Relaxed surfaces of HgZn2S3 (Fdd2)

Miller indices refer to the conventional cell with roughly a = 8.0 Å, b = 23.9 Å, c = 11.2 Å. A slab's termination, or an adsorbate's site, needn't be the most stable one. Unless it was free, the lattice is the bulk crystal's, which may come from another functional.

A (100) slab (12 Hg, 36 S and 24 Zn atoms), relaxed in r2SCAN:
72
Lattice="11.0555 0 0 -5.5278 11.8258 0 0 0 24.2638" pbc="T T F"
S 7.046 4.053 6.835
S 1.633 7.832 6.946
S 1.2 0.273 7.13
S 6.848 7.701 7.124
S 1.366 11.564 7.149
S 1.405 4.024 7.233
Hg 7.993 1.893 7.549
Hg -3.284 9.932 7.535
Zn 2.428 2.072 7.72
Zn 8.042 5.875 7.709
Zn 2.588 9.743 7.69
Zn 2.513 5.92 7.773
Hg 0.064 7.872 8.901
S 4.274 1.878 9.011
Hg 5.698 4.008 8.984
Zn 0.048 0.06 9.143
Zn 0.057 3.923 9.117
Zn 5.631 7.885 9.097
S 4.355 9.864 9.103
Zn 0.078 11.771 9.065
S -1.342 9.945 9.246
S -1.384 5.773 9.271
S 4.185 6.054 9.318
S 9.805 1.988 9.354
S 1.479 4.041 11.001
S 7.082 7.868 10.991
S 6.872 0.185 11.07
S -4.149 11.654 11.102
Hg 2.873 1.907 11.205
Zn 8.356 2.016 11.212
S 7.045 3.969 11.24
Zn -2.689 5.913 11.244
Zn 2.839 5.919 11.249
S 1.423 7.761 11.186
Zn -2.664 9.821 11.171
Hg 2.783 9.9 11.201
Zn 0.076 0.006 13.015
Zn 5.602 0 13.02
S -1.246 9.882 13.024
S 9.714 1.848 13.078
Zn 5.627 3.908 13.093
Hg 0.02 3.988 13.063
Hg 5.637 7.82 13.059
Zn 0.064 7.929 13.052
S 4.142 5.741 13.162
S -1.42 6.098 13.194
S 4.318 1.955 13.273
S 4.243 9.954 13.262
S 1.421 0.141 14.946
S 1.514 7.901 14.91
S 6.95 4.032 15.018
S 1.38 11.686 14.992
Zn 2.812 5.973 15.121
Zn 2.821 9.836 15.147
Zn 2.868 1.972 15.166
S 1.591 3.951 15.161
Zn -2.686 5.858 15.199
S 7.038 7.791 15.253
Hg -2.594 9.921 15.28
Hg 8.355 1.959 15.363
Zn 10.805 0.007 16.491
Zn 5.192 7.985 16.544
Zn -0.176 3.83 16.574
Zn -0.25 11.788 16.555
Hg 5.008 4.019 16.729
Hg -0.299 7.805 16.715
S 4.169 9.937 17.031
S 4.084 1.788 17.14
S -1.398 5.651 17.115
S 3.964 6.186 17.134
S 9.924 1.919 17.317
S -1.246 9.966 17.429

A (132) slab (24 Hg, 72 S and 48 Zn atoms), relaxed in r2SCAN with the first 48 atoms held:
144
Lattice="16.6613 0 0 5.5984 15.7551 0 0 0 24.2666" pbc="T T F"
S 0.648 1.374 11.017
S 13.578 2.665 10.995
S 2.393 6.572 11.005
Hg 6.559 0.544 11.102
Zn 2.927 1.924 11.131
Zn 15.859 3.22 11.112
Zn 8.492 5.863 11.131
Zn 14.056 9.802 11.132
S 8.017 10.3 11.131
S 20.791 11.705 11.102
Hg 6.581 12.404 11.076
S 17.358 13.233 11.101
Zn 19.621 13.741 11.132
S 13.676 14.253 11.131
Zn 15.893 15.033 11.114
S 9.699 15.628 11.112
Zn 12.216 4.573 11.152
S 6.277 5.085 11.154
Hg 4.861 7.204 11.197
Zn 17.782 8.508 11.154
S 11.853 9.083 11.227
Hg 10.414 11.185 11.171
S 9.948 4.01 11.309
S 15.508 7.964 11.3
Hg 13.044 1.239 13.039
S 12.709 5.965 12.98
S 8.979 7.255 12.957
S 14.454 11.163 12.968
Hg 0.216 0.021 13.133
S 10.593 0.54 13.065
S 7.16 2.068 13.064
Zn 9.423 2.576 13.094
S 3.478 3.088 13.093
Zn 5.695 3.868 13.077
S 16.163 4.463 13.074
Hg 1.959 5.135 13.064
Zn 14.989 6.515 13.093
Zn 11.259 7.81 13.075
Zn 7.617 9.163 13.114
S 18.339 9.675 13.116
Zn 3.892 10.453 13.093
Zn 13.183 13.098 13.116
Zn 9.456 14.393 13.094
S 20.079 14.89 13.094
Hg 16.923 11.794 13.159
S 7.253 13.673 13.19
S 5.348 8.6 13.272
S 10.909 12.555 13.262
S 17.195 13.232 6.848
S 9.847 4.032 6.929
S 11.728 9.315 6.949
S 0.544 1.034 7.035
S 15.403 8.022 6.986
S 13.243 2.408 7.107
S 6.194 5.008 7.139
S 18.835 6.41 7.114
S 10.028 15.535 7.113
S 4.465 11.627 7.171
S 13.645 14.353 7.246
S 8.1 10.45 7.262
Hg 15.608 2.823 7.582
Hg 4.552 6.787 7.579
Zn 13.873 9.563 7.614
Hg 19.54 13.461 7.579
Zn 6.553 0.222 7.697
Hg 2.862 1.607 7.66
Zn 11.974 4.188 7.657
Zn 8.323 5.529 7.656
Zn 17.552 8.18 7.697
Zn 10.271 10.878 7.699
Zn 6.604 12.075 7.743
Zn 15.806 14.787 7.709
Hg 16.832 11.844 8.936
S 7.012 1.988 9.039
Hg 11.242 7.898 8.972
S 7.153 13.866 9.048
Zn 0.157 0.02 9.091
Zn 13.085 1.268 9.135
Hg 9.462 2.751 9.088
Zn 5.718 3.935 9.141
Zn 1.977 5.228 9.109
Hg 15.039 6.666 9.091
S 5.312 8.645 9.127
Zn 7.58 9.157 9.112
Zn 3.878 10.466 9.095
S 10.868 12.576 9.094
Zn 13.159 13.099 9.131
Zn 9.437 14.434 9.066
S 12.617 5.744 9.167
S 8.793 7.139 9.188
S 18.284 9.737 9.191
S 14.381 11.096 9.211
S 10.845 0.568 9.256
S 3.44 3.382 9.331
S 16.425 4.523 9.263
S 20.155 15.187 9.337
S 8.108 10.59 14.947
S 4.366 11.829 14.93
S 9.93 3.777 15.021
S 6.065 5.22 14.969
S 15.55 7.746 14.989
S 11.604 9.112 14.988
S 13.724 14.324 15.036
S 9.855 15.708 14.978
Zn 3.039 1.915 15.124
Zn 15.898 3.284 15.138
S 2.552 6.661 15.07
Zn 17.777 8.493 15.095
Zn 10.399 11.136 15.1
Zn 6.622 12.438 15.093
Zn 19.687 13.74 15.12
Zn 15.946 15.08 15.101
S 0.715 1.448 15.206
S 13.692 2.547 15.151
Hg 12.318 4.704 15.24
Hg 8.545 5.932 15.154
Zn 4.812 7.215 15.152
Hg 14.075 9.848 15.173
S 17.387 13.217 15.212
Hg 6.667 0.702 15.254
Zn 12.99 0.866 16.509
Zn 5.725 3.587 16.516
Zn 13.096 12.733 16.525
Zn 5.589 15.45 16.468
Zn 9.369 2.222 16.565
Zn 14.921 6.245 16.561
Zn 11.242 7.565 16.609
Hg 7.578 8.824 16.634
Hg 3.701 10.039 16.615
Zn 16.685 11.522 16.551
Hg 1.95 4.759 16.662
Hg 9.245 13.851 16.672
S 10.81 0.546 17.015
S 17.961 9.738 17.046
S 20.1 15.02 17.002
S 3.614 3.016 17.088
S 16.209 4.486 17.103
S 10.981 12.186 17.098
S 6.845 13.659 17.063
S 5.248 8.232 17.202
S 7.234 2.085 17.292
S 12.794 6.08 17.298
S 9.173 7.07 17.338
S 14.569 11.194 17.255
